Relaxed structures from a DFT study of interstitial H in amorphous In-Ga-Sn-Zn oxide (In:Ga:Sn:Zn = 2:1:1:2)

They can include metastable forms and reference structures, such as a clean host or a free molecule. Learned potentials proposed many of the starting structures, and made any amorphous part.

A periodic cell (Ga10HIn20O85Sn10Zn20, charge +1), relaxed in HSE06:
146
Lattice="12.1761 0 0 0 12.1761 0 0 0 12.1761" pbc="T T T"
O 8.687 9.05 0.026
O 8.941 0.038 0.155
O 0.308 0.41 0.314
Zn 3.17 5.316 0.276
In 9.918 2.262 0.38
Ga 6.532 3.739 0.398
O 4.705 3.828 0.534
O 3.083 11.755 0.676
O 7.523 2.255 0.91
Zn 9.747 10.583 0.928
O 2.23 2.376 1.026
In 7.015 0.166 1.083
O 1.564 8.06 1.105
Ga 6.065 6.698 1.246
Zn 0.65 3.527 1.335
O 1.476 5.23 1.279
O 7.162 5.221 1.407
In 9.418 5.877 1.413
Zn 3.568 8.309 1.485
O 4.261 6.486 1.552
O 11.092 7.166 1.572
Zn 12.142 9.201 1.604
O 6.621 8.405 1.681
Ga 3.79 2.916 1.83
O 9.734 3.882 1.924
O 5.56 11.036 1.936
O 10.336 1.249 2.123
Sn 0.668 6.649 2.376
In 0.115 0.559 2.494
O 4.631 1.424 2.473
O 8.44 10.715 2.51
O 11.51 10.786 2.483
Sn 3.771 11.684 2.596
Zn 8.073 2.785 2.73
Zn 8.292 8.672 2.776
O 3.218 9.691 2.819
O 8.585 6.743 3.147
O 0.347 2.689 3.178
O 7.116 0.706 3.253
O 3.321 3.847 3.337
Zn 3.968 5.666 3.433
O 2.142 0.458 3.477
O 6.41 3.445 3.55
O 0.491 8.434 3.592
In 9.273 0.244 3.668
O 2.317 6.689 3.744
O 11.796 5.592 3.837
In 6.572 10.828 3.758
In 10.725 3.576 3.897
O 5.605 6.549 4.03
In 7.233 5.306 4.112
O 9.883 8.862 4.205
Sn 5.62 1.732 4.284
O 9.083 2.251 4.344
Sn 2.373 8.734 4.427
In 2.047 2.633 4.504
In 11.699 10.18 4.474
O 4.728 11.759 4.483
O 11.226 0.156 4.583
O 7.077 9.047 4.684
O 9.234 4.822 4.833
In 10.051 6.768 4.758
O 1.542 10.396 5.192
Ga 5.735 7.905 5.268
O 8.29 11.385 5.306
O 3.924 1.94 5.446
In 1.023 5.985 5.41
O 4.098 8.666 5.432
In 2.813 12.02 5.597
Sn 8.876 9.48 5.839
O 6.75 1.699 6.003
O 10.968 2.999 6.028
O 1.413 4.075 5.964
Ga 11.493 1.222 6.06
In 8.389 3.23 6.123
O 6.95 4.773 6.128
O 1.736 7.756 6.159
O 1.187 1.292 6.253
O 11.403 6.676 6.395
O 10.833 9.884 6.424
O 8.804 7.582 6.551
O 4.068 5.577 6.699
Zn 0.072 8.324 7.031
Zn 3.54 7.51 7.059
O 6.011 7.506 7.074
In 7.378 12.071 7.097
Zn 2.932 4.139 7.173
Zn 4.96 1.913 7.285
Zn 11.951 3.948 7.409
O 10.568 0.58 7.51
O 7.912 10.008 7.53
O 2.721 11.784 7.62
Sn 5.866 5.411 7.665
O 5.468 0.077 7.77
Zn 10.206 6.569 8.046
O 8.721 2.922 8.136
O 3.21 2.541 8.197
O 5.859 3.439 8.309
O 1.651 5.621 8.313
Sn 7.623 8.129 8.297
In 11.204 10.905 8.258
Sn 1.709 1.151 8.429
O 0.349 9.315 8.551
H 0.723 5.626 8.657
O 3.406 8.459 8.7
Zn 10.406 2.101 8.804
O 0.231 2.547 8.799
O 11.187 5.095 8.795
O 7.429 6.154 8.784
In 2.233 10.162 8.889
O 7.693 0.484 9.21
O 9.474 7.994 9.157
O 4.66 5.877 9.313
O 0.673 11.837 9.339
Sn 7.28 2.616 9.515
Ga 2.87 5.664 9.665
O 6.483 8.961 9.8
In 5.63 11.917 9.799
O 10.243 11.075 10.046
O 3.778 11.146 10.075
Zn 3.962 2.741 10.169
In 4.718 7.81 10.157
Ga 8.987 0.084 10.504
O 2.291 1.559 10.452
O 5.629 1.776 10.459
O 9.437 1.955 10.534
Zn 0.958 3.156 10.572
O 2.667 4.18 10.72
Zn 7.706 5.912 10.674
Zn 11.152 5.256 10.773
O 12.033 7.066 10.819
O 7.287 4.026 10.918
O 2.848 6.879 11.065
In 10.244 8.184 11.09
O 1.757 9.688 11.054
Zn 12.063 11.183 11.127
Ga 1.323 7.916 11.416
O 9.472 6.112 11.518
O 6.539 11.142 11.547
O 6.316 7.063 11.58
Ga 3.37 10.403 11.646
O 11.678 3.546 11.835
Sn 6.734 9.158 11.924
O 4.529 9.036 12.021
Ga 2.009 0.919 12.131
O 11.28 9.701 12.128

A periodic cell (Ga10HIn20O85Sn10Zn20, charge +1), relaxed in r2SCAN:
146
Lattice="12.1761 0 0 0 12.1761 0 0 0 12.1761" pbc="T T T"
O 11.264 9.692 0.004
O 8.951 0.028 0.147
O 8.637 9.04 0.122
Zn 3.165 5.306 0.201
O 0.315 0.393 0.306
In 9.908 2.211 0.395
Ga 6.588 3.741 0.405
O 4.757 3.825 0.442
O 3.117 11.778 0.671
O 7.582 2.263 0.926
O 2.244 2.386 1.001
Zn 9.77 10.612 0.983
In 7.006 0.182 1.081
O 1.587 8.065 1.113
O 1.474 5.229 1.233
Zn 0.646 3.53 1.317
Ga 6.048 6.67 1.259
O 7.197 5.229 1.426
In 9.457 5.862 1.441
O 4.232 6.453 1.516
O 11.155 7.137 1.467
Zn 3.607 8.301 1.529
Ga 3.85 2.911 1.738
O 6.554 8.387 1.715
Zn 12.131 9.192 1.652
O 5.588 10.998 1.941
O 9.785 3.868 1.955
O 10.335 1.208 2.133
O 4.688 1.416 2.414
Sn 0.7 6.63 2.392
In 0.132 0.566 2.502
O 8.46 10.685 2.533
O 11.495 10.798 2.508
Sn 3.801 11.679 2.591
Zn 8.295 8.676 2.731
Zn 8.164 2.791 2.761
O 3.215 9.692 2.817
O 0.367 2.693 3.129
O 8.624 6.783 3.143
O 3.419 3.842 3.248
O 7.164 0.704 3.251
Zn 3.979 5.659 3.439
O 2.17 0.476 3.473
O 6.471 3.45 3.515
O 0.485 8.445 3.568
In 9.314 0.234 3.704
O 2.336 6.686 3.756
In 6.599 10.819 3.781
O 11.814 5.618 3.866
In 10.808 3.598 3.981
O 5.611 6.577 3.98
In 7.248 5.329 4.085
O 9.923 8.867 4.235
Sn 5.658 1.746 4.259
O 9.167 2.251 4.393
In 2.138 2.611 4.383
Sn 2.366 8.73 4.436
In 11.715 10.21 4.513
O 4.753 11.756 4.475
O 11.277 0.199 4.628
O 7.097 9.025 4.707
O 9.245 4.836 4.817
In 10.085 6.774 4.787
O 1.558 10.408 5.205
Ga 5.728 7.898 5.268
O 8.325 11.379 5.317
O 3.96 1.932 5.421
O 4.093 8.668 5.444
In 1.065 5.933 5.501
In 2.85 12.027 5.615
O 1.552 4.006 5.781
Sn 8.879 9.462 5.86
O 6.781 1.735 5.982
Ga 11.516 1.301 6.116
O 11.07 3.11 6.149
In 8.41 3.271 6.124
O 6.963 4.811 6.117
O 1.693 7.775 6.174
O 1.204 1.246 6.317
O 11.387 6.578 6.481
O 10.864 9.845 6.468
O 4.097 5.588 6.575
O 8.807 7.551 6.583
Zn 3.525 7.469 7.043
Zn 2.953 4.128 7.132
O 5.993 7.531 7.087
Zn 0.003 8.262 7.056
In 7.493 12.152 7.115
Zn 4.989 1.916 7.268
O 10.516 0.597 7.513
Zn 12.127 4.162 7.633
O 7.946 10.027 7.562
O 2.797 11.763 7.638
O 5.538 0.092 7.732
Sn 5.836 5.41 7.65
Zn 10.021 6.467 8.035
O 8.661 2.812 8.104
O 1.589 5.31 8.128
O 3.261 2.52 8.178
O 5.853 3.447 8.325
Sn 7.584 8.157 8.326
In 11.197 10.915 8.26
Sn 1.735 1.15 8.414
O 0.307 9.206 8.63
O 3.345 8.412 8.684
Zn 10.421 2.232 8.754
O 0.239 2.543 8.842
O 10.715 4.871 8.832
O 7.397 6.16 8.796
In 2.234 10.151 8.869
O 9.436 7.975 9.195
O 7.714 0.438 9.253
O 4.551 5.839 9.252
O 0.689 11.791 9.302
Sn 7.273 2.598 9.534
Ga 2.696 5.615 9.521
H 0.046 8.02 9.666
O 6.421 8.975 9.82
In 5.659 11.884 9.763
O 3.809 11.108 10.046
Zn 3.987 2.765 10.135
In 4.673 7.74 10.146
O 10.27 11.012 10.08
O 2.322 1.539 10.437
Ga 9.055 0.089 10.493
O 5.635 1.759 10.473
O 9.471 1.966 10.517
O 12.102 7.43 10.491
Zn 0.981 3.155 10.58
O 2.659 4.179 10.707
Zn 10.78 4.891 10.701
Zn 7.688 5.929 10.677
O 7.37 4.029 10.932
O 2.768 6.835 10.977
In 10.159 8.217 11.138
O 1.754 9.766 11.076
Zn 12.101 11.142 11.143
O 9.488 6.119 11.522
Ga 1.404 7.989 11.456
O 6.293 7.035 11.582
Ga 3.409 10.431 11.644
O 6.491 11.142 11.573
O 11.652 3.502 11.829
O 4.484 8.996 12.021
Sn 6.673 9.161 11.959
Ga 2.015 0.919 12.115

A periodic cell (Ga10HIn20O85Sn10Zn20, charge +1), relaxed in HSE06:
146
Lattice="12.1761 0 0 0 12.1761 0 0 0 12.1761" pbc="T T T"
O 11.24 9.69 0.007
O 8.925 0.021 0.132
O 8.62 9.062 0.055
Zn 3.145 5.313 0.206
O 0.342 0.377 0.33
In 9.9 2.2 0.404
Ga 6.598 3.726 0.39
O 4.772 3.81 0.444
O 3.143 11.779 0.676
O 7.578 2.249 0.932
O 2.256 2.39 1.002
Zn 9.727 10.594 0.964
In 7.012 0.166 1.09
O 1.571 8.063 1.102
Ga 6.051 6.662 1.232
Zn 0.651 3.528 1.328
O 1.463 5.235 1.258
O 7.197 5.223 1.396
In 9.452 5.847 1.46
O 4.24 6.455 1.508
O 11.141 7.117 1.474
Zn 3.596 8.299 1.517
Zn 12.136 9.209 1.646
Ga 3.864 2.903 1.736
O 6.573 8.374 1.68
O 9.784 3.86 1.966
O 5.597 11.008 1.966
O 10.322 1.187 2.127
O 4.687 1.412 2.431
Sn 0.682 6.642 2.391
In 0.122 0.562 2.511
O 11.518 10.799 2.53
O 8.465 10.681 2.551
Sn 3.806 11.675 2.601
Zn 8.172 2.783 2.768
Zn 8.254 8.662 2.783
O 3.214 9.693 2.815
O 0.358 2.682 3.141
O 3.435 3.838 3.239
O 8.614 6.76 3.158
O 7.166 0.704 3.26
Zn 3.97 5.67 3.426
O 2.176 0.476 3.47
O 6.495 3.441 3.549
O 0.486 8.447 3.563
In 9.315 0.234 3.718
O 2.325 6.699 3.737
In 6.602 10.839 3.796
O 11.8 5.629 3.867
In 10.807 3.601 4.002
O 5.616 6.569 3.995
In 7.241 5.326 4.11
Sn 5.658 1.744 4.258
O 9.917 8.849 4.26
O 9.178 2.244 4.41
In 2.151 2.619 4.365
Sn 2.362 8.729 4.424
In 11.714 10.206 4.515
O 4.745 11.75 4.479
O 11.273 0.197 4.633
O 7.091 9.038 4.702
O 9.238 4.825 4.833
In 10.067 6.762 4.809
O 1.558 10.401 5.19
Ga 5.726 7.902 5.267
O 8.322 11.376 5.332
O 3.968 1.932 5.405
O 4.084 8.653 5.428
In 1.045 5.938 5.478
In 2.832 12.028 5.604
O 1.593 4.035 5.737
Sn 8.884 9.464 5.869
O 6.772 1.71 5.979
Ga 11.538 1.312 6.107
O 11.117 3.119 6.137
In 8.373 3.253 6.118
O 6.964 4.812 6.13
O 1.69 7.763 6.15
O 1.222 1.252 6.313
O 11.385 6.587 6.483
O 10.86 9.863 6.468
O 4.109 5.596 6.593
O 8.806 7.565 6.589
Zn 3.518 7.479 7.038
Zn 0.017 8.276 7.043
Zn 2.947 4.137 7.123
O 6.005 7.534 7.078
In 7.459 12.122 7.119
Zn 4.978 1.911 7.263
O 10.566 0.606 7.511
O 7.934 10.015 7.556
O 2.79 11.768 7.622
Zn 12.129 4.168 7.657
Sn 5.833 5.418 7.652
O 5.535 0.096 7.759
O 8.657 2.806 8.093
O 1.596 5.3 8.135
Zn 10.032 6.465 8.051
O 3.256 2.519 8.178
O 5.859 3.454 8.306
Sn 7.582 8.15 8.323
In 11.229 10.935 8.254
Sn 1.743 1.153 8.409
O 0.328 9.232 8.609
O 3.349 8.429 8.681
Zn 10.424 2.219 8.75
O 0.255 2.536 8.841
O 7.378 6.164 8.795
O 10.716 4.866 8.853
In 2.251 10.169 8.871
O 7.718 0.45 9.249
O 4.545 5.848 9.249
O 9.415 7.957 9.209
O 0.715 11.799 9.296
Sn 7.263 2.603 9.506
Ga 2.698 5.609 9.527
H 0.047 8.088 9.661
O 6.416 8.956 9.811
In 5.66 11.907 9.783
O 3.82 11.115 10.045
Zn 3.972 2.761 10.136
In 4.665 7.743 10.133
O 10.297 11.053 10.062
O 2.321 1.532 10.446
Ga 9.063 0.105 10.484
O 5.64 1.773 10.451
O 9.495 1.965 10.527
O 12.101 7.487 10.473
Zn 0.98 3.135 10.587
O 2.652 4.183 10.715
Zn 10.753 4.862 10.723
Zn 7.681 5.92 10.676
O 7.381 4.007 10.916
O 2.756 6.84 10.968
In 10.154 8.199 11.144
O 1.767 9.779 11.08
Zn 12.098 11.144 11.152
Ga 1.405 8.005 11.445
O 9.482 6.112 11.544
O 6.282 7.035 11.564
Ga 3.423 10.44 11.641
O 6.456 11.133 11.586
O 11.649 3.484 11.843
Sn 6.666 9.151 11.934
O 4.483 8.993 12.01
Ga 2.031 0.916 12.131

A periodic cell (Ga10HIn20O85Sn10Zn20, charge +1), relaxed in r2SCAN:
146
Lattice="12.1761 0 0 0 12.1761 0 0 0 12.1761" pbc="T T T"
O 8.687 9.099 0.006
O 9.006 0.082 0.145
Zn 3.164 5.337 0.213
O 0.297 0.395 0.286
In 9.907 2.285 0.406
O 4.758 3.837 0.414
Ga 6.588 3.754 0.389
O 3.077 11.731 0.667
O 7.559 2.267 0.914
Zn 9.777 10.592 0.904
O 2.269 2.37 0.983
In 7.042 0.155 1.074
O 1.562 8.047 1.059
Ga 6.04 6.704 1.212
Zn 0.693 3.526 1.326
O 1.497 5.232 1.263
O 7.148 5.239 1.44
In 9.395 5.915 1.455
O 4.234 6.483 1.5
O 11.114 7.141 1.539
Zn 3.535 8.307 1.476
Zn 12.155 9.195 1.59
Ga 3.877 2.908 1.703
O 6.639 8.384 1.682
O 9.698 3.898 1.939
O 5.587 10.994 1.954
O 10.343 1.304 2.172
O 4.652 1.403 2.416
Sn 0.676 6.638 2.388
In 0.113 0.533 2.477
O 8.441 10.696 2.475
O 11.461 10.77 2.457
Sn 3.788 11.65 2.584
Zn 8.099 2.712 2.782
Zn 8.307 8.675 2.779
O 3.209 9.669 2.824
O 0.374 2.684 3.1
O 7.152 0.721 3.228
O 3.448 3.855 3.209
O 8.598 6.758 3.196
Zn 3.971 5.686 3.405
O 2.145 0.465 3.467
O 0.499 8.444 3.541
O 6.451 3.424 3.558
In 9.304 0.191 3.652
In 10.733 3.542 3.84
O 2.314 6.661 3.762
In 6.588 10.826 3.801
O 11.788 5.603 3.886
In 7.215 5.335 4.024
O 5.582 6.594 3.98
O 9.906 8.812 4.201
Sn 5.607 1.708 4.26
In 2.162 2.614 4.283
O 9.156 2.191 4.442
Sn 2.354 8.708 4.446
In 11.7 10.142 4.479
O 4.731 11.768 4.473
O 11.259 0.113 4.562
O 7.077 9.011 4.699
O 9.238 4.764 4.822
In 10.062 6.708 4.859
O 1.545 10.391 5.196
Ga 5.708 7.892 5.286
O 8.296 11.349 5.256
O 3.898 1.926 5.422
In 1.038 5.887 5.48
O 4.061 8.637 5.476
In 2.785 12.026 5.621
O 1.548 3.943 5.77
Sn 8.878 9.446 5.829
O 11.261 2.991 5.937
O 6.736 1.718 5.966
Ga 11.371 1.115 6.109
H 0.029 3.277 6.051
In 8.24 3.263 6.069
O 6.94 4.889 6.071
O 1.621 7.735 6.165
O 1.044 1.123 6.399
O 10.853 9.775 6.425
O 8.806 7.526 6.54
O 4.115 5.595 6.591
O 11.381 6.419 6.641
In 7.747 0.051 7.15
Zn 3.009 4.096 7.072
Zn 3.446 7.439 7.051
O 6.015 7.554 7.107
Zn 12.138 8.148 7.205
O 10.172 0.448 7.339
Zn 4.984 1.819 7.291
Sn 5.869 5.445 7.644
O 8.014 10.046 7.551
O 5.714 0.058 7.71
O 2.855 11.845 7.658
O 8.652 2.879 8.06
O 1.8 5.474 8.113
Zn 9.809 6.371 8.094
O 3.254 2.523 8.164
O 5.863 3.456 8.249
In 11.138 10.904 8.207
Zn 0.11 4.75 8.27
Sn 7.59 8.212 8.324
Sn 1.677 1.207 8.395
O 0.32 9.318 8.582
O 7.526 6.159 8.737
O 3.358 8.445 8.654
O 0.239 2.74 8.822
In 2.224 10.19 8.824
Zn 10.397 2.808 8.932
O 10.609 4.873 9.089
O 9.451 8.014 9.142
O 0.609 11.883 9.242
O 7.75 0.521 9.31
O 4.682 5.887 9.29
Sn 7.231 2.609 9.5
Ga 2.861 5.632 9.569
In 5.693 11.839 9.729
O 6.427 9.038 9.796
O 3.806 11.115 10.041
Zn 3.953 2.726 10.146
In 4.671 7.83 10.138
O 10.269 11.053 10.054
O 2.268 1.553 10.436
O 5.591 1.744 10.408
Ga 9.14 0.197 10.487
O 9.523 2.062 10.538
Zn 0.981 3.146 10.646
O 2.679 4.184 10.703
Zn 7.704 5.933 10.653
O 12.013 7.038 10.754
O 7.317 4.041 10.895
Zn 11.109 5.294 11.003
O 2.809 6.867 10.98
O 1.737 9.709 11.013
In 10.233 8.223 11.053
Zn 12.096 11.156 11.073
Ga 1.297 7.92 11.364
O 6.31 7.073 11.543
O 9.414 6.185 11.571
Ga 3.369 10.398 11.615
O 6.499 11.157 11.572
O 11.693 3.575 11.885
Sn 6.721 9.181 11.942
O 4.508 9.018 12.026
Ga 2.008 0.894 12.115
O 11.313 9.687 12.108

A periodic cell (Ga10HIn20O85Sn10Zn20, charge +1), relaxed in HSE06:
146
Lattice="12.1761 0 0 0 12.1761 0 0 0 12.1761" pbc="T T T"
O 8.988 0.067 0.142
Zn 3.152 5.348 0.212
O 0.322 0.382 0.314
In 9.921 2.283 0.426
Ga 6.601 3.732 0.371
O 4.775 3.824 0.417
O 3.101 11.733 0.675
O 7.556 2.248 0.92
Zn 9.754 10.582 0.9
O 2.285 2.375 0.987
In 7.061 0.126 1.089
O 1.556 8.047 1.058
Ga 6.048 6.69 1.185
Zn 0.708 3.533 1.337
O 1.504 5.243 1.292
O 7.154 5.226 1.406
In 9.392 5.897 1.465
O 4.247 6.485 1.492
O 11.107 7.113 1.544
Zn 3.538 8.309 1.467
O 6.645 8.37 1.649
Zn 12.168 9.21 1.583
Ga 3.893 2.906 1.703
O 9.702 3.888 1.952
O 5.594 11.008 1.984
O 10.335 1.282 2.172
O 4.644 1.406 2.444
Sn 0.667 6.648 2.388
In 0.103 0.53 2.49
O 8.439 10.703 2.492
O 11.483 10.768 2.473
Sn 3.794 11.652 2.596
Zn 8.097 2.706 2.784
Zn 8.264 8.665 2.808
O 3.206 9.675 2.821
O 0.368 2.679 3.108
O 7.148 0.724 3.242
O 3.46 3.857 3.201
O 8.588 6.736 3.199
Zn 3.967 5.701 3.39
O 2.146 0.47 3.471
O 0.499 8.443 3.539
O 6.468 3.422 3.592
In 9.296 0.194 3.668
O 2.306 6.673 3.75
In 6.584 10.849 3.826
In 10.729 3.546 3.852
O 11.784 5.609 3.885
O 5.591 6.585 3.993
In 7.214 5.331 4.052
O 9.894 8.8 4.217
Sn 5.606 1.709 4.267
In 2.174 2.627 4.259
Sn 2.351 8.709 4.432
O 9.161 2.192 4.453
In 11.693 10.135 4.474
O 4.719 11.77 4.481
O 11.244 0.105 4.564
O 7.072 9.024 4.691
O 9.24 4.759 4.836
In 10.05 6.704 4.86
O 1.54 10.385 5.177
Ga 5.707 7.899 5.278
O 8.289 11.345 5.27
O 3.895 1.928 5.41
In 1.026 5.893 5.461
O 4.056 8.63 5.452
In 2.751 12.029 5.613
O 1.552 3.955 5.743
Sn 8.88 9.449 5.834
O 11.283 2.983 5.923
O 6.731 1.703 5.968
H 0.052 3.258 6.018
Ga 11.358 1.109 6.106
In 8.222 3.251 6.071
O 6.952 4.889 6.088
O 1.631 7.725 6.141
O 1.023 1.103 6.418
O 10.847 9.794 6.418
O 8.807 7.54 6.547
O 4.122 5.599 6.596
O 11.382 6.451 6.613
Zn 3.45 7.453 7.043
Zn 3.003 4.102 7.062
O 6.024 7.558 7.093
In 7.751 0.034 7.171
Zn 12.164 8.181 7.167
O 10.16 0.431 7.327
Zn 4.961 1.797 7.282
O 8.01 10.032 7.549
Sn 5.863 5.459 7.638
O 2.848 11.85 7.644
O 5.741 0.067 7.747
O 8.631 2.89 8.069
O 1.803 5.469 8.114
Zn 9.863 6.4 8.087
O 3.231 2.514 8.155
O 5.833 3.469 8.223
In 11.154 10.917 8.205
Zn 0.136 4.687 8.253
Sn 7.592 8.198 8.318
Sn 1.67 1.202 8.395
O 0.345 9.349 8.544
O 7.491 6.166 8.74
O 3.366 8.462 8.651
O 0.243 2.728 8.825
In 2.239 10.203 8.825
Zn 10.374 2.848 8.972
O 10.641 4.887 9.085
O 9.434 7.997 9.16
O 0.618 11.888 9.24
O 7.76 0.561 9.333
O 4.669 5.9 9.276
Sn 7.176 2.615 9.458
Ga 2.857 5.635 9.57
O 6.431 9.016 9.789
In 5.694 11.856 9.756
O 3.813 11.123 10.041
O 10.281 11.072 10.04
Zn 3.918 2.723 10.134
In 4.669 7.831 10.124
O 2.254 1.545 10.448
O 5.567 1.754 10.381
Ga 9.161 0.215 10.492
O 9.628 2.035 10.578
Zn 7.705 5.913 10.648
Zn 0.973 3.128 10.656
O 2.669 4.193 10.703
O 12.005 7.064 10.767
O 7.334 4.002 10.875
Zn 11.115 5.31 11.011
O 2.799 6.874 10.969
O 1.744 9.717 11.016
In 10.22 8.214 11.065
Zn 12.09 11.161 11.08
Ga 1.298 7.932 11.363
O 6.304 7.068 11.526
O 9.41 6.177 11.588
Ga 3.378 10.405 11.612
O 6.476 11.142 11.585
O 11.706 3.593 11.903
Sn 6.717 9.165 11.918
O 4.506 9.016 12.009
Ga 2.022 0.893 12.135
O 11.295 9.685 12.111
O 8.672 9.106 12.15

A periodic cell (Ga10HIn20O85Sn10Zn20, charge -1), relaxed in r2SCAN:
146
Lattice="12.1761 0 0 0 12.1761 0 0 0 12.1761" pbc="T T T"
O 8.788 0.026 0.239
Zn 3.102 5.338 0.169
O 0.481 0.415 0.379
In 9.879 2.428 0.394
O 4.719 3.905 0.417
Ga 6.553 3.86 0.377
O 3.235 11.792 0.624
O 7.504 2.366 0.917
Zn 9.652 10.584 0.929
In 6.825 0.301 1.036
O 2.299 2.447 0.998
O 1.492 8.091 1.057
Ga 6.012 6.737 1.232
Zn 0.659 3.545 1.279
O 1.45 5.266 1.268
O 7.16 5.303 1.429
In 9.404 5.968 1.426
O 4.197 6.505 1.49
Zn 3.47 8.319 1.452
Zn 12.018 9.208 1.523
O 11.078 7.271 1.615
Ga 3.899 2.959 1.732
O 6.645 8.412 1.657
O 10.359 1.265 2.03
O 9.752 3.967 1.967
O 5.619 10.99 1.993
O 4.732 1.427 2.346
Sn 0.667 6.688 2.405
In 0.136 0.568 2.478
O 11.513 10.787 2.486
O 8.511 10.662 2.578
Sn 3.819 11.661 2.577
Zn 8.129 2.824 2.749
Zn 8.265 8.69 2.839
O 3.179 9.704 2.788
O 0.371 2.71 3.095
O 7.184 0.758 3.196
O 3.465 3.868 3.246
O 8.594 6.783 3.191
O 2.201 0.502 3.442
Zn 3.971 5.705 3.41
O 6.434 3.5 3.483
In 9.34 0.255 3.61
O 0.485 8.453 3.604
O 2.33 6.702 3.751
In 6.654 10.907 3.826
O 11.817 5.627 3.88
O 5.617 6.601 3.948
In 10.819 3.619 3.967
In 7.247 5.339 4.116
Sn 5.662 1.781 4.238
O 9.92 8.878 4.241
O 9.181 2.27 4.329
In 2.15 2.63 4.319
Sn 2.351 8.741 4.431
In 11.712 10.21 4.505
O 4.765 11.805 4.455
O 11.295 0.225 4.556
O 7.108 9.066 4.678
O 9.267 4.843 4.849
In 10.09 6.8 4.786
Ga 5.731 7.946 5.208
O 1.567 10.435 5.185
O 8.365 11.44 5.306
O 3.956 1.967 5.391
O 4.094 8.707 5.398
In 1.062 5.933 5.538
In 2.852 12.052 5.579
O 1.531 3.986 5.722
O 6.806 1.797 5.906
Sn 8.917 9.511 5.881
Ga 11.482 1.246 6.114
O 11.024 3.063 6.148
In 8.472 3.268 6.134
O 6.993 4.802 6.138
O 1.713 7.774 6.184
O 1.17 1.208 6.324
O 4.067 5.555 6.519
O 11.388 6.609 6.476
O 8.779 7.563 6.53
O 10.888 9.865 6.472
Zn 3.567 7.476 7.004
O 5.94 7.523 7.011
Zn 2.913 4.098 7.09
Zn 0.014 8.265 7.121
In 7.777 0.168 7.184
Zn 5.048 1.9 7.24
O 10.403 0.451 7.399
O 7.897 10.027 7.52
Sn 5.782 5.38 7.624
O 2.941 11.801 7.59
O 5.74 0.148 7.679
Zn 12.007 4.086 7.679
O 8.597 2.427 8.029
Zn 10.027 6.432 7.986
O 3.283 2.517 8.145
O 1.526 5.253 8.081
O 5.87 3.433 8.309
Sn 7.515 8.158 8.256
Sn 1.78 1.127 8.377
In 11.111 10.86 8.45
O 3.398 8.426 8.635
O 0.359 9.234 8.633
O 0.214 2.466 8.82
O 7.248 6.185 8.775
In 2.252 10.145 8.795
Zn 10.44 1.868 8.931
O 10.67 4.866 8.864
O 4.461 5.82 9.195
O 9.289 7.771 9.171
O 0.81 11.742 9.206
O 7.748 0.275 9.366
Ga 2.615 5.609 9.485
H 9.905 10.057 9.515
Sn 7.269 2.618 9.592
In 5.686 11.816 9.675
O 6.363 9.009 9.764
O 3.801 11.109 9.992
Zn 3.99 2.783 10.1
In 4.647 7.708 10.134
O 10.74 0.194 10.162
O 2.337 1.551 10.423
O 5.621 1.727 10.441
O 9.106 2.219 10.625
Zn 0.931 3.114 10.55
Zn 7.732 6.005 10.624
Ga 9.019 0.235 10.652
O 2.603 4.178 10.679
Zn 11.051 5.291 10.713
O 11.945 7.101 10.796
O 7.133 4.173 10.854
O 2.704 6.846 10.925
In 10.202 8.301 10.947
O 1.74 9.739 11.055
Zn 12.173 11.338 11.134
Ga 1.259 7.963 11.345
O 9.434 6.174 11.547
O 6.259 7.073 11.546
Ga 3.396 10.417 11.584
O 6.315 11.162 11.6
O 11.659 3.565 11.815
Sn 6.655 9.194 11.903
O 4.458 8.983 12.007
O 11.204 9.863 12.023
Ga 2.146 0.964 12.129
O 8.63 9.141 12.07
